Relaxed surfaces of Cd2NiRh3 (R-3m)

Miller indices refer to the conventional cell with roughly a = 5.2 Å, c = 12.0 Å. A slab's termination, or an adsorbate's site, needn't be the most stable one. Unless it was free, the lattice is the bulk crystal's, which may come from another functional.

A (11-23) slab with H added as an adsorbate (32 Cd, 1 H, 16 Ni and 48 Rh atoms), relaxed in r2SCAN with the first 50 atoms held:
97
Lattice="9.9463 0 0 0.4517 17.1555 0 0 0 23.0715" pbc="T T F"
Rh 3.898 1.958 6.116
Rh 8.871 1.958 6.116
Cd 4.137 6.609 6.901
Cd 9.11 6.609 6.901
Cd 1.842 15.132 6.858
Cd 6.816 15.132 6.858
Rh 1.59 8.359 7.034
Rh 6.563 8.359 7.034
Rh 4.345 16.781 6.996
Rh 9.318 16.781 6.996
Rh 0.201 3.866 7.148
Rh 5.174 3.866 7.148
Rh 2.86 12.318 7.131
Rh 7.833 12.318 7.131
Cd 1.445 1.193 7.212
Cd 6.418 1.193 7.212
Ni 2.738 3.828 7.171
Ni 7.711 3.828 7.171
Ni 0.471 12.233 7.196
Ni 5.444 12.233 7.196
Cd 4.159 9.765 7.38
Cd 9.132 9.765 7.38
Rh 4.302 14.296 7.806
Rh 9.275 14.296 7.806
Rh 1.633 5.916 7.862
Rh 6.606 5.916 7.862
Cd 4.021 1.866 8.932
Cd 8.994 1.866 8.932
Cd 1.772 10.457 8.98
Cd 6.746 10.457 8.98
Ni 3.196 16.266 9.117
Ni 8.169 16.266 9.117
Ni 0.514 7.767 9.221
Rh 2.927 7.763 9.2
Ni 5.487 7.767 9.221
Rh 7.9 7.763 9.2
Rh 0.639 16.272 9.157
Rh 5.612 16.272 9.157
Rh 1.558 3.494 9.261
Rh 6.532 3.494 9.261
Rh 4.273 12.068 9.312
Rh 9.246 12.068 9.312
Cd 4.115 4.989 9.532
Cd 9.088 4.989 9.532
Cd 1.851 13.547 9.517
Cd 6.824 13.547 9.517
Rh 1.563 1.061 10.172
Rh 6.536 1.061 10.172
Rh 4.314 9.661 10.4
Rh 9.287 9.661 10.4
Cd 1.766 5.736 11.043
Cd 6.734 5.734 11.053
Cd 4.47 14.334 11.054
Cd 9.445 14.337 11.053
Ni 0.38 2.953 11.347
Rh 4.333 7.229 11.328
Rh 9.288 7.227 11.308
Rh 2.048 15.81 11.259
Rh 7.023 15.809 11.257
Ni 5.352 2.933 11.351
Rh 2.942 2.96 11.374
Rh 7.918 2.967 11.367
Rh 0.711 11.608 11.418
Ni 3.126 11.615 11.444
Rh 5.683 11.61 11.419
Ni 8.099 11.621 11.442
Cd 4.095 0.256 11.579
Cd 9.074 0.27 11.589
Cd 1.859 8.86 11.637
Cd 6.835 8.878 11.637
Rh 4.218 4.782 12.716
Rh 9.193 4.82 12.722
Rh 2.022 13.586 12.764
Rh 6.997 13.595 12.764
Cd 1.697 0.953 13.196
Cd 6.684 0.952 13.192
Cd 9.411 9.555 13.344
Rh 0.701 6.866 13.415
Ni 3.126 6.92 13.432
Ni 8.124 6.926 13.414
Cd 4.428 9.559 13.365
Ni 0.874 15.634 13.379
Rh 3.454 15.576 13.439
Ni 5.847 15.642 13.378
Rh 8.43 15.579 13.44
Rh 4.27 2.307 13.529
Rh 9.241 2.367 13.539
Rh 5.69 6.905 13.462
Rh 1.988 11.116 13.574
Rh 6.963 11.13 13.574
Cd 1.706 4.084 13.66
Cd 6.694 4.086 13.657
Cd 4.484 12.773 13.714
Cd 9.457 12.771 13.713
H 4.375 5.962 14.131
Rh 1.958 8.792 14.458
Rh 6.974 8.814 14.457

A (11-23) slab with H added as an adsorbate (32 Cd, 1 H, 16 Ni and 48 Rh atoms), relaxed in r2SCAN with the first 50 atoms held:
97
Lattice="9.9463 0 0 0.4517 17.1555 0 0 0 23.0715" pbc="T T F"
Rh 3.898 1.958 6.116
Rh 8.871 1.958 6.116
Cd 4.137 6.609 6.901
Cd 9.11 6.609 6.901
Cd 1.842 15.132 6.858
Cd 6.816 15.132 6.858
Rh 1.59 8.359 7.034
Rh 6.563 8.359 7.034
Rh 4.345 16.781 6.996
Rh 9.318 16.781 6.996
Rh 0.201 3.866 7.148
Rh 5.174 3.866 7.148
Rh 2.86 12.318 7.131
Rh 7.833 12.318 7.131
Cd 1.445 1.193 7.212
Cd 6.418 1.193 7.212
Ni 2.738 3.828 7.171
Ni 7.711 3.828 7.171
Ni 0.471 12.233 7.196
Ni 5.444 12.233 7.196
Cd 4.159 9.765 7.38
Cd 9.132 9.765 7.38
Rh 4.302 14.296 7.806
Rh 9.275 14.296 7.806
Rh 1.633 5.916 7.862
Rh 6.606 5.916 7.862
Cd 4.021 1.866 8.932
Cd 8.994 1.866 8.932
Cd 1.772 10.457 8.98
Cd 6.746 10.457 8.98
Ni 3.196 16.266 9.117
Ni 8.169 16.266 9.117
Ni 0.514 7.767 9.221
Rh 2.927 7.763 9.2
Ni 5.487 7.767 9.221
Rh 7.9 7.763 9.2
Rh 0.639 16.272 9.157
Rh 5.612 16.272 9.157
Rh 1.558 3.494 9.261
Rh 6.532 3.494 9.261
Rh 4.273 12.068 9.312
Rh 9.246 12.068 9.312
Cd 4.115 4.989 9.532
Cd 9.088 4.989 9.532
Cd 1.851 13.547 9.517
Cd 6.824 13.547 9.517
Rh 1.563 1.061 10.172
Rh 6.536 1.061 10.172
Rh 4.314 9.661 10.4
Rh 9.287 9.661 10.4
Cd 1.76 5.728 11.035
Cd 6.734 5.727 11.044
Cd 4.466 14.346 11.046
Cd 9.448 14.339 11.051
Ni 0.386 2.955 11.35
Ni 5.359 2.953 11.347
Rh 4.318 7.223 11.307
Rh 9.285 7.222 11.309
Rh 2.047 15.807 11.263
Rh 7.026 15.814 11.257
Rh 2.945 2.954 11.376
Rh 7.918 2.957 11.373
Rh 0.717 11.592 11.434
Rh 5.686 11.595 11.414
Ni 8.1 11.604 11.446
Ni 3.13 11.608 11.479
Cd 4.106 0.275 11.584
Cd 9.075 0.274 11.587
Cd 1.85 8.838 11.635
Cd 6.825 8.847 11.638
Rh 4.249 4.796 12.714
Rh 9.207 4.797 12.716
Rh 6.999 13.588 12.736
Rh 2.022 13.601 12.751
Cd 1.713 0.98 13.197
Cd 6.684 0.957 13.195
Rh 0.691 6.837 13.418
Ni 3.129 6.87 13.387
Rh 5.666 6.855 13.424
Ni 8.099 6.886 13.398
Cd 4.42 9.514 13.356
Cd 9.392 9.5 13.366
Rh 3.472 15.618 13.437
Ni 5.859 15.636 13.377
Rh 8.441 15.572 13.435
Ni 0.882 15.687 13.378
Rh 4.284 2.362 13.542
Rh 9.25 2.363 13.543
Rh 1.958 11.06 13.636
Rh 6.946 11.085 13.569
Cd 1.74 4.116 13.672
Cd 6.711 4.107 13.681
Cd 9.414 12.736 13.683
Cd 4.514 12.784 13.678
H 1.961 12.66 14.239
Rh 1.972 8.718 14.458
Rh 6.937 8.759 14.46

A (11-23) slab with H added as an adsorbate (32 Cd, 1 H, 16 Ni and 48 Rh atoms), relaxed in r2SCAN with the first 50 atoms held:
97
Lattice="9.9463 0 0 0.4517 17.1555 0 0 0 23.0715" pbc="T T F"
Rh 3.898 1.958 6.116
Rh 8.871 1.958 6.116
Cd 4.137 6.609 6.901
Cd 9.11 6.609 6.901
Cd 1.842 15.132 6.858
Cd 6.816 15.132 6.858
Rh 1.59 8.359 7.034
Rh 6.563 8.359 7.034
Rh 4.345 16.781 6.996
Rh 9.318 16.781 6.996
Rh 0.201 3.866 7.148
Rh 5.174 3.866 7.148
Rh 2.86 12.318 7.131
Rh 7.833 12.318 7.131
Cd 1.445 1.193 7.212
Cd 6.418 1.193 7.212
Ni 2.738 3.828 7.171
Ni 7.711 3.828 7.171
Ni 0.471 12.233 7.196
Ni 5.444 12.233 7.196
Cd 4.159 9.765 7.38
Cd 9.132 9.765 7.38
Rh 4.302 14.296 7.806
Rh 9.275 14.296 7.806
Rh 1.633 5.916 7.862
Rh 6.606 5.916 7.862
Cd 4.021 1.866 8.932
Cd 8.994 1.866 8.932
Cd 1.772 10.457 8.98
Cd 6.746 10.457 8.98
Ni 3.196 16.266 9.117
Ni 8.169 16.266 9.117
Ni 0.514 7.767 9.221
Rh 2.927 7.763 9.2
Ni 5.487 7.767 9.221
Rh 7.9 7.763 9.2
Rh 0.639 16.272 9.157
Rh 5.612 16.272 9.157
Rh 1.558 3.494 9.261
Rh 6.532 3.494 9.261
Rh 4.273 12.068 9.312
Rh 9.246 12.068 9.312
Cd 4.115 4.989 9.532
Cd 9.088 4.989 9.532
Cd 1.851 13.547 9.517
Cd 6.824 13.547 9.517
Rh 1.563 1.061 10.172
Rh 6.536 1.061 10.172
Rh 4.314 9.661 10.4
Rh 9.287 9.661 10.4
Cd 1.761 5.735 11.042
Cd 6.737 5.731 11.04
Cd 4.473 14.326 11.061
Cd 9.448 14.342 11.056
Ni 0.388 2.951 11.349
Ni 5.363 2.959 11.348
Rh 4.318 7.229 11.31
Rh 9.289 7.226 11.31
Rh 2.065 15.812 11.265
Rh 7.015 15.827 11.253
Rh 2.949 2.969 11.372
Rh 7.923 2.951 11.376
Rh 0.703 11.609 11.422
Ni 3.118 11.607 11.446
Rh 5.674 11.599 11.422
Ni 8.09 11.605 11.443
Cd 4.108 0.278 11.588
Cd 9.084 0.254 11.594
Cd 1.852 8.856 11.639
Cd 6.826 8.856 11.638
Rh 4.247 4.808 12.715
Rh 9.222 4.799 12.714
Rh 6.937 13.573 12.738
Rh 2.017 13.596 12.76
Cd 1.741 0.98 13.181
Cd 6.688 0.957 13.197
Rh 0.698 6.863 13.425
Ni 3.133 6.898 13.398
Rh 5.673 6.857 13.422
Ni 8.108 6.892 13.398
Cd 4.424 9.529 13.36
Cd 9.397 9.528 13.365
Rh 8.414 15.537 13.445
Rh 3.476 15.566 13.431
Ni 0.926 15.692 13.443
Ni 5.853 15.658 13.383
Rh 4.293 2.373 13.543
Rh 9.263 2.363 13.544
Rh 1.97 11.102 13.573
Rh 6.971 11.094 13.579
Cd 1.744 4.123 13.675
Cd 6.72 4.117 13.673
Cd 4.455 12.731 13.721
Cd 9.432 12.774 13.699
H 9.63 16.206 14.43
Rh 1.97 8.771 14.458
Rh 6.938 8.762 14.455

A (11-23) slab with H added as an adsorbate (32 Cd, 1 H, 16 Ni and 48 Rh atoms), relaxed in r2SCAN with the first 50 atoms held:
97
Lattice="9.9463 0 0 0.4517 17.1555 0 0 0 23.0715" pbc="T T F"
Rh 3.898 1.958 6.116
Rh 8.871 1.958 6.116
Cd 4.137 6.609 6.901
Cd 9.11 6.609 6.901
Cd 1.842 15.132 6.858
Cd 6.816 15.132 6.858
Rh 1.59 8.359 7.034
Rh 6.563 8.359 7.034
Rh 4.345 16.781 6.996
Rh 9.318 16.781 6.996
Rh 0.201 3.866 7.148
Rh 5.174 3.866 7.148
Rh 2.86 12.318 7.131
Rh 7.833 12.318 7.131
Cd 1.445 1.193 7.212
Cd 6.418 1.193 7.212
Ni 2.738 3.828 7.171
Ni 7.711 3.828 7.171
Ni 0.471 12.233 7.196
Ni 5.444 12.233 7.196
Cd 4.159 9.765 7.38
Cd 9.132 9.765 7.38
Rh 4.302 14.296 7.806
Rh 9.275 14.296 7.806
Rh 1.633 5.916 7.862
Rh 6.606 5.916 7.862
Cd 4.021 1.866 8.932
Cd 8.994 1.866 8.932
Cd 1.772 10.457 8.98
Cd 6.746 10.457 8.98
Ni 3.196 16.266 9.117
Ni 8.169 16.266 9.117
Ni 0.514 7.767 9.221
Rh 2.927 7.763 9.2
Ni 5.487 7.767 9.221
Rh 7.9 7.763 9.2
Rh 0.639 16.272 9.157
Rh 5.612 16.272 9.157
Rh 1.558 3.494 9.261
Rh 6.532 3.494 9.261
Rh 4.273 12.068 9.312
Rh 9.246 12.068 9.312
Cd 4.115 4.989 9.532
Cd 9.088 4.989 9.532
Cd 1.851 13.547 9.517
Cd 6.824 13.547 9.517
Rh 1.563 1.061 10.172
Rh 6.536 1.061 10.172
Rh 4.314 9.661 10.4
Rh 9.287 9.661 10.4
Cd 6.731 5.736 11.031
Cd 1.764 5.735 11.069
Cd 4.471 14.331 11.053
Cd 9.443 14.335 11.052
Ni 0.389 2.958 11.344
Ni 5.363 2.963 11.349
Rh 4.311 7.23 11.313
Rh 9.294 7.228 11.308
Rh 2.05 15.808 11.264
Rh 7.021 15.81 11.26
Rh 7.921 2.945 11.384
Rh 2.948 2.954 11.375
Rh 0.708 11.603 11.415
Rh 5.682 11.595 11.421
Ni 8.098 11.611 11.447
Ni 3.126 11.6 11.457
Cd 4.103 0.267 11.594
Cd 9.078 0.263 11.596
Cd 1.847 8.847 11.607
Cd 6.819 8.851 11.639
Rh 4.239 4.808 12.719
Rh 9.243 4.84 12.671
Rh 7 13.581 12.747
Rh 2.022 13.549 12.758
Cd 1.705 0.95 13.193
Cd 6.679 0.959 13.194
Cd 9.381 9.55 13.324
Ni 3.163 6.91 13.423
Rh 5.689 6.854 13.419
Ni 8.124 6.902 13.392
Cd 4.443 9.526 13.399
Ni 0.873 15.603 13.375
Rh 3.453 15.56 13.434
Ni 5.847 15.628 13.379
Rh 8.426 15.57 13.442
Rh 4.282 2.372 13.542
Rh 9.261 2.381 13.537
Rh 0.712 6.891 13.483
Rh 1.983 11.086 13.603
Rh 6.95 11.093 13.574
Cd 1.738 4.102 13.68
Cd 6.733 4.134 13.659
Cd 4.495 12.769 13.713
Cd 9.451 12.757 13.71
Rh 2.002 8.783 14.472
Rh 6.965 8.757 14.466
H 2.873 8.6 15.759

A (11-23) slab with CO added as an adsorbate (1 C, 32 Cd, 16 Ni, 1 O and 48 Rh atoms), relaxed in r2SCAN with the first 50 atoms held:
98
Lattice="9.9463 0 0 0.4517 17.1555 0 0 0 23.0715" pbc="T T F"
Rh 3.898 1.958 6.116
Rh 8.871 1.958 6.116
Cd 4.137 6.609 6.901
Cd 9.11 6.609 6.901
Cd 1.842 15.132 6.858
Cd 6.816 15.132 6.858
Rh 1.59 8.359 7.034
Rh 6.563 8.359 7.034
Rh 4.345 16.781 6.996
Rh 9.318 16.781 6.996
Rh 0.201 3.866 7.148
Rh 5.174 3.866 7.148
Rh 2.86 12.318 7.131
Rh 7.833 12.318 7.131
Cd 1.445 1.193 7.212
Cd 6.418 1.193 7.212
Ni 2.738 3.828 7.171
Ni 7.711 3.828 7.171
Ni 0.471 12.233 7.196
Ni 5.444 12.233 7.196
Cd 4.159 9.765 7.38
Cd 9.132 9.765 7.38
Rh 4.302 14.296 7.806
Rh 9.275 14.296 7.806
Rh 1.633 5.916 7.862
Rh 6.606 5.916 7.862
Cd 4.021 1.866 8.932
Cd 8.994 1.866 8.932
Cd 1.772 10.457 8.98
Cd 6.746 10.457 8.98
Ni 3.196 16.266 9.117
Ni 8.169 16.266 9.117
Ni 0.514 7.767 9.221
Rh 2.927 7.763 9.2
Ni 5.487 7.767 9.221
Rh 7.9 7.763 9.2
Rh 0.639 16.272 9.157
Rh 5.612 16.272 9.157
Rh 1.558 3.494 9.261
Rh 6.532 3.494 9.261
Rh 4.273 12.068 9.312
Rh 9.246 12.068 9.312
Cd 4.115 4.989 9.532
Cd 9.088 4.989 9.532
Cd 1.851 13.547 9.517
Cd 6.824 13.547 9.517
Rh 1.563 1.061 10.172
Rh 6.536 1.061 10.172
Rh 4.314 9.661 10.4
Rh 9.287 9.661 10.4
Cd 1.765 5.736 11.042
Cd 6.737 5.732 11.076
Cd 4.469 14.333 11.054
Cd 9.445 14.337 11.051
Ni 0.375 2.954 11.342
Rh 4.34 7.226 11.337
Rh 9.287 7.225 11.305
Rh 2.048 15.81 11.259
Rh 7.023 15.808 11.256
Rh 2.937 2.943 11.396
Ni 5.348 2.923 11.358
Rh 7.919 2.964 11.355
Rh 0.71 11.614 11.417
Ni 3.125 11.617 11.44
Rh 5.681 11.613 11.419
Ni 8.097 11.625 11.438
Cd 4.093 0.245 11.572
Cd 9.075 0.266 11.586
Cd 1.86 8.866 11.635
Cd 6.836 8.884 11.641
Rh 4.203 4.799 12.731
Rh 9.16 4.827 12.719
Rh 2.025 13.59 12.769
Rh 6.997 13.6 12.764
Cd 1.686 0.94 13.205
Cd 6.69 0.928 13.197
Cd 9.416 9.574 13.33
Rh 0.708 6.862 13.41
Ni 8.15 6.958 13.436
Cd 4.434 9.583 13.365
Ni 0.876 15.633 13.383
Rh 3.455 15.579 13.441
Ni 5.848 15.641 13.381
Rh 8.435 15.574 13.441
Rh 4.277 2.257 13.528
Rh 9.228 2.36 13.534
Rh 5.697 6.906 13.518
Ni 3.136 6.969 13.473
Cd 1.661 4.053 13.642
Rh 1.992 11.133 13.573
Rh 6.966 11.148 13.573
Cd 6.693 3.997 13.653
Cd 4.489 12.783 13.719
Cd 9.46 12.78 13.716
C 4.326 5.807 14.493
Rh 1.945 8.818 14.458
Rh 6.993 8.84 14.462
O 4.205 5.544 15.65

A (11-23) slab with CO added as an adsorbate (1 C, 32 Cd, 16 Ni, 1 O and 48 Rh atoms), relaxed in r2SCAN with the first 50 atoms held:
98
Lattice="9.9463 0 0 0.4517 17.1555 0 0 0 23.0715" pbc="T T F"
Rh 3.898 1.958 6.116
Rh 8.871 1.958 6.116
Cd 4.137 6.609 6.901
Cd 9.11 6.609 6.901
Cd 1.842 15.132 6.858
Cd 6.816 15.132 6.858
Rh 1.59 8.359 7.034
Rh 6.563 8.359 7.034
Rh 4.345 16.781 6.996
Rh 9.318 16.781 6.996
Rh 0.201 3.866 7.148
Rh 5.174 3.866 7.148
Rh 2.86 12.318 7.131
Rh 7.833 12.318 7.131
Cd 1.445 1.193 7.212
Cd 6.418 1.193 7.212
Ni 2.738 3.828 7.171
Ni 7.711 3.828 7.171
Ni 0.471 12.233 7.196
Ni 5.444 12.233 7.196
Cd 4.159 9.765 7.38
Cd 9.132 9.765 7.38
Rh 4.302 14.296 7.806
Rh 9.275 14.296 7.806
Rh 1.633 5.916 7.862
Rh 6.606 5.916 7.862
Cd 4.021 1.866 8.932
Cd 8.994 1.866 8.932
Cd 1.772 10.457 8.98
Cd 6.746 10.457 8.98
Ni 3.196 16.266 9.117
Ni 8.169 16.266 9.117
Ni 0.514 7.767 9.221
Rh 2.927 7.763 9.2
Ni 5.487 7.767 9.221
Rh 7.9 7.763 9.2
Rh 0.639 16.272 9.157
Rh 5.612 16.272 9.157
Rh 1.558 3.494 9.261
Rh 6.532 3.494 9.261
Rh 4.273 12.068 9.312
Rh 9.246 12.068 9.312
Cd 4.115 4.989 9.532
Cd 9.088 4.989 9.532
Cd 1.851 13.547 9.517
Cd 6.824 13.547 9.517
Rh 1.563 1.061 10.172
Rh 6.536 1.061 10.172
Rh 4.314 9.661 10.4
Rh 9.287 9.661 10.4
Cd 1.763 5.729 11.041
Cd 6.735 5.737 11.041
Cd 4.472 14.344 11.051
Cd 9.442 14.31 11.056
Ni 0.389 2.962 11.346
Ni 5.361 2.95 11.346
Rh 4.316 7.223 11.31
Rh 9.292 7.231 11.31
Rh 2.013 15.831 11.268
Rh 7.057 15.817 11.268
Rh 2.95 2.946 11.374
Rh 7.921 2.974 11.373
Rh 0.699 11.598 11.422
Ni 3.115 11.602 11.439
Rh 5.672 11.617 11.42
Ni 8.089 11.612 11.45
Cd 4.118 0.244 11.59
Cd 9.079 0.289 11.582
Cd 1.854 8.852 11.639
Cd 6.823 8.859 11.638
Rh 4.251 4.797 12.709
Rh 9.224 4.806 12.719
Rh 1.951 13.581 12.728
Rh 6.994 13.588 12.763
Cd 1.719 0.951 13.18
Cd 6.729 0.997 13.178
Rh 0.701 6.856 13.421
Ni 3.136 6.89 13.398
Rh 5.672 6.859 13.426
Ni 8.108 6.895 13.398
Cd 4.423 9.521 13.366
Cd 9.395 9.525 13.36
Rh 8.459 15.558 13.418
Ni 0.882 15.663 13.386
Rh 4.295 2.359 13.543
Rh 9.276 2.372 13.543
Rh 3.495 15.517 13.489
Ni 5.944 15.734 13.529
Rh 1.996 11.089 13.569
Rh 6.938 11.098 13.575
Cd 1.752 4.113 13.675
Cd 6.72 4.13 13.678
Cd 9.428 12.717 13.732
Cd 4.446 12.751 13.696
Rh 1.964 8.76 14.456
Rh 6.942 8.768 14.455
C 4.652 16.1 14.923
O 4.773 16.411 16.044

A (11-23) slab with CO added as an adsorbate (1 C, 32 Cd, 16 Ni, 1 O and 48 Rh atoms), relaxed in r2SCAN with the first 50 atoms held:
98
Lattice="9.9463 0 0 0.4517 17.1555 0 0 0 23.0715" pbc="T T F"
Rh 3.898 1.958 6.116
Rh 8.871 1.958 6.116
Cd 4.137 6.609 6.901
Cd 9.11 6.609 6.901
Cd 1.842 15.132 6.858
Cd 6.816 15.132 6.858
Rh 1.59 8.359 7.034
Rh 6.563 8.359 7.034
Rh 4.345 16.781 6.996
Rh 9.318 16.781 6.996
Rh 0.201 3.866 7.148
Rh 5.174 3.866 7.148
Rh 2.86 12.318 7.131
Rh 7.833 12.318 7.131
Cd 1.445 1.193 7.212
Cd 6.418 1.193 7.212
Ni 2.738 3.828 7.171
Ni 7.711 3.828 7.171
Ni 0.471 12.233 7.196
Ni 5.444 12.233 7.196
Cd 4.159 9.765 7.38
Cd 9.132 9.765 7.38
Rh 4.302 14.296 7.806
Rh 9.275 14.296 7.806
Rh 1.633 5.916 7.862
Rh 6.606 5.916 7.862
Cd 4.021 1.866 8.932
Cd 8.994 1.866 8.932
Cd 1.772 10.457 8.98
Cd 6.746 10.457 8.98
Ni 3.196 16.266 9.117
Ni 8.169 16.266 9.117
Ni 0.514 7.767 9.221
Rh 2.927 7.763 9.2
Ni 5.487 7.767 9.221
Rh 7.9 7.763 9.2
Rh 0.639 16.272 9.157
Rh 5.612 16.272 9.157
Rh 1.558 3.494 9.261
Rh 6.532 3.494 9.261
Rh 4.273 12.068 9.312
Rh 9.246 12.068 9.312
Cd 4.115 4.989 9.532
Cd 9.088 4.989 9.532
Cd 1.851 13.547 9.517
Cd 6.824 13.547 9.517
Rh 1.563 1.061 10.172
Rh 6.536 1.061 10.172
Rh 4.314 9.661 10.4
Rh 9.287 9.661 10.4
Cd 1.762 5.736 11.037
Cd 6.732 5.74 11.038
Cd 4.477 14.347 11.057
Cd 9.437 14.314 11.055
Ni 0.388 2.965 11.344
Rh 4.314 7.228 11.311
Rh 9.29 7.234 11.31
Rh 2.02 15.805 11.263
Rh 7.046 15.825 11.272
Rh 2.944 2.946 11.394
Ni 5.363 2.949 11.359
Rh 7.921 2.984 11.367
Rh 0.702 11.6 11.421
Ni 3.12 11.599 11.444
Rh 5.673 11.608 11.423
Cd 4.091 0.27 11.536
Ni 8.096 11.607 11.451
Cd 9.074 0.273 11.568
Cd 1.853 8.859 11.639
Cd 6.823 8.857 11.64
Rh 4.262 4.797 12.704
Rh 9.229 4.813 12.711
Rh 1.931 13.576 12.744
Rh 7.024 13.577 12.734
Cd 1.648 0.953 13.126
Cd 6.76 1.012 13.142
Rh 0.698 6.865 13.422
Ni 3.133 6.886 13.401
Rh 5.671 6.856 13.43
Ni 8.107 6.893 13.399
Cd 4.424 9.523 13.369
Cd 9.393 9.528 13.36
Ni 0.86 15.642 13.381
Rh 8.442 15.554 13.432
Rh 9.262 2.389 13.544
Rh 3.482 15.558 13.482
Ni 5.928 15.752 13.497
Rh 4.308 2.399 13.605
Rh 2.006 11.094 13.575
Rh 6.93 11.09 13.576
Cd 1.757 4.133 13.671
Cd 6.731 4.14 13.68
Cd 9.427 12.697 13.746
Cd 4.462 12.79 13.686
Rh 1.964 8.765 14.457
Rh 6.942 8.761 14.459
C 4.637 16.748 14.457
O 4.241 0.592 15.124

A (11-23) slab with CO added as an adsorbate (1 C, 32 Cd, 16 Ni, 1 O and 48 Rh atoms), relaxed in r2SCAN with the first 50 atoms held:
98
Lattice="9.9463 0 0 0.4517 17.1555 0 0 0 23.0715" pbc="T T F"
Rh 3.898 1.958 6.116
Rh 8.871 1.958 6.116
Cd 4.137 6.609 6.901
Cd 9.11 6.609 6.901
Cd 1.842 15.132 6.858
Cd 6.816 15.132 6.858
Rh 1.59 8.359 7.034
Rh 6.563 8.359 7.034
Rh 4.345 16.781 6.996
Rh 9.318 16.781 6.996
Rh 0.201 3.866 7.148
Rh 5.174 3.866 7.148
Rh 2.86 12.318 7.131
Rh 7.833 12.318 7.131
Cd 1.445 1.193 7.212
Cd 6.418 1.193 7.212
Ni 2.738 3.828 7.171
Ni 7.711 3.828 7.171
Ni 0.471 12.233 7.196
Ni 5.444 12.233 7.196
Cd 4.159 9.765 7.38
Cd 9.132 9.765 7.38
Rh 4.302 14.296 7.806
Rh 9.275 14.296 7.806
Rh 1.633 5.916 7.862
Rh 6.606 5.916 7.862
Cd 4.021 1.866 8.932
Cd 8.994 1.866 8.932
Cd 1.772 10.457 8.98
Cd 6.746 10.457 8.98
Ni 3.196 16.266 9.117
Ni 8.169 16.266 9.117
Ni 0.514 7.767 9.221
Rh 2.927 7.763 9.2
Ni 5.487 7.767 9.221
Rh 7.9 7.763 9.2
Rh 0.639 16.272 9.157
Rh 5.612 16.272 9.157
Rh 1.558 3.494 9.261
Rh 6.532 3.494 9.261
Rh 4.273 12.068 9.312
Rh 9.246 12.068 9.312
Cd 4.115 4.989 9.532
Cd 9.088 4.989 9.532
Cd 1.851 13.547 9.517
Cd 6.824 13.547 9.517
Rh 1.563 1.061 10.172
Rh 6.536 1.061 10.172
Rh 4.314 9.661 10.4
Rh 9.287 9.661 10.4
Cd 1.744 5.742 11.03
Cd 6.739 5.739 11.045
Cd 4.469 14.331 11.056
Cd 9.446 14.334 11.053
Ni 5.34 2.976 11.326
Rh 4.315 7.23 11.308
Rh 9.284 7.232 11.312
Rh 2.048 15.811 11.259
Rh 7.019 15.802 11.258
Rh 2.921 2.934 11.415
Ni 0.368 2.955 11.351
Rh 7.888 2.962 11.397
Rh 0.712 11.605 11.418
Ni 3.126 11.61 11.446
Rh 5.685 11.596 11.419
Ni 8.101 11.608 11.448
Cd 4.102 0.262 11.585
Cd 9.068 0.271 11.594
Cd 1.851 8.859 11.641
Cd 6.821 8.852 11.642
Rh 4.215 4.86 12.627
Rh 9.195 4.804 12.73
Rh 2.027 13.583 12.762
Rh 6.998 13.573 12.76
Cd 1.7 0.949 13.203
Cd 6.683 0.94 13.219
Rh 0.692 6.866 13.423
Ni 3.125 6.926 13.395
Rh 5.676 6.859 13.438
Ni 8.106 6.907 13.403
Cd 4.418 9.527 13.36
Cd 9.392 9.534 13.362
Ni 0.874 15.63 13.376
Rh 3.454 15.573 13.443
Ni 5.847 15.611 13.377
Rh 8.43 15.561 13.437
Rh 9.254 2.364 13.546
Rh 4.296 2.33 13.63
Rh 1.98 11.1 13.572
Rh 6.955 11.099 13.577
Cd 6.65 4.117 13.667
Cd 1.743 4.151 13.666
Cd 4.483 12.757 13.714
Cd 9.459 12.756 13.711
Rh 1.954 8.78 14.469
Rh 6.936 8.777 14.464
C 4.47 1.868 15.408
O 4.541 1.617 16.531

A (02-21) slab (16 Cd, 8 Ni and 24 Rh atoms), relaxed in r2SCAN:
48
Lattice="5.1941 0 0 0 16.15 0 0 0 23.22" pbc="T T F"
Ni 0 0.007 7.481
Cd 0 4.351 8.237
Cd 2.597 12.348 8.201
Rh 0 13.941 8.206
Rh 2.597 6.082 8.288
Rh 1.303 1.807 8.35
Rh 3.891 1.807 8.35
Rh 1.337 9.765 8.402
Rh 3.857 9.765 8.402
Cd 2.597 15.371 8.469
Cd 0 7.293 8.666
Ni 2.597 3.781 9.107
Ni 0 11.647 9.209
Cd 0 16.093 10.217
Cd 2.597 8.022 10.3
Rh 2.597 1.455 10.539
Rh 1.347 5.445 10.535
Rh 3.847 5.445 10.535
Rh 1.251 13.511 10.451
Rh 3.943 13.511 10.451
Rh 0 9.485 10.615
Cd 0 2.836 10.813
Cd 2.597 10.893 10.835
Ni 2.597 15.339 11.507
Ni 0 7.216 11.713
Cd 2.597 3.569 12.407
Cd 0 11.661 12.385
Rh 2.597 13.069 12.605
Rh 1.25 0.959 12.685
Rh 3.944 0.959 12.685
Rh 0 4.95 12.681
Rh 1.346 9.044 12.769
Rh 3.848 9.044 12.769
Cd 0 14.533 12.92
Cd 2.597 6.462 13.003
Ni 2.597 10.907 14.011
Ni 0 2.624 14.113
Cd 2.597 15.262 14.554
Cd 0 7.184 14.75
Rh 1.26 12.79 14.818
Rh 3.934 12.79 14.818
Rh 0 0.323 14.932
Rh 1.294 4.598 14.87
Rh 3.9 4.598 14.87
Cd 2.597 2.054 14.983
Rh 2.597 8.613 15.014
Cd 0 10.207 15.019
Ni 2.597 6.398 15.739
